Crystal record: Nb9Ir (C2/m)

This crystal was derived from V9Ir (C2/m; itself a constructed crystal) by replacing V by Nb.

Structure relaxed by PBEsol in the program VASP. Relaxed separately: the machine-learned potential PET-OMat-S and r2SCAN (VASP).

Computing times, on virtual CPUs of a shared Intel Xeon server
Method | k-points | One run
PBEsol (VASP) | 8×8×7 | not given
r2SCAN (VASP) | 8×8×7 | not given
PET-OMat-S | n/a | under 1 s on 1 CPU
PBEsol+DMFT (w2dynamics) | 8×6×8 | 28 min on 16 CPUs
One run is the wall time to compute the 10-atom cell from scratch, at fixed geometry with those k-points, plus any analysis of its bands, orbitals and charges, which differs between methods. DMFT's k-points and times are for primitive cells, which can have fewer atoms, and one run covers its bands and all the iterations of its loop.

The density of states is a broadened average over interpolated bands, and can be 20% or more from the value at the Fermi level itself.

The crystal is monoclinic (C2/m). Its primitive cell in POSCAR format:
Nb9Ir
1.0
6.8695 -2.2864 0.0034
6.8695 2.2864 0.0034
-1.5473 0 5.411
Nb Ir
9 1
Direct
0 0 0
0.2014 0.2014 0.2999
0.7986 0.7986 0.7001
0.1992 0.1992 0.7966
0.8008 0.8008 0.2034
0.4016 0.4016 0.6016
0.5984 0.5984 0.3984
0.4023 0.4023 0.1024
0.5977 0.5977 0.8976
0 0 0.5

Property | PBEsol | PET-OMat-S | r2SCAN
Formation energy (eV/atom) | −0.178 | −0.171 | n/a
Volume per atom (Å³) | 17.00 | 17.80 | 17.45
Bulk modulus (GPa) | n/a | 191 | n/a
Density of states at E_F (states/eV per atom) | 0.89 | n/a | 0.90

It has no band gap in PBEsol, and the states at the Fermi level are mainly Nb d. Dynamical mean-field theory (PBEsol+DMFT in w2dynamics; U = 3 eV and J = 0.48 eV on Nb d) describes the paramagnet at 600 K. Such results depend on U and J. The paramagnet is a Fermi liquid. It has a mass enhancement of 1.1 and no large unscreened d moment.

At 0 K, PET-OMat-S finds no imaginary vibration in a supercell of 80 atoms.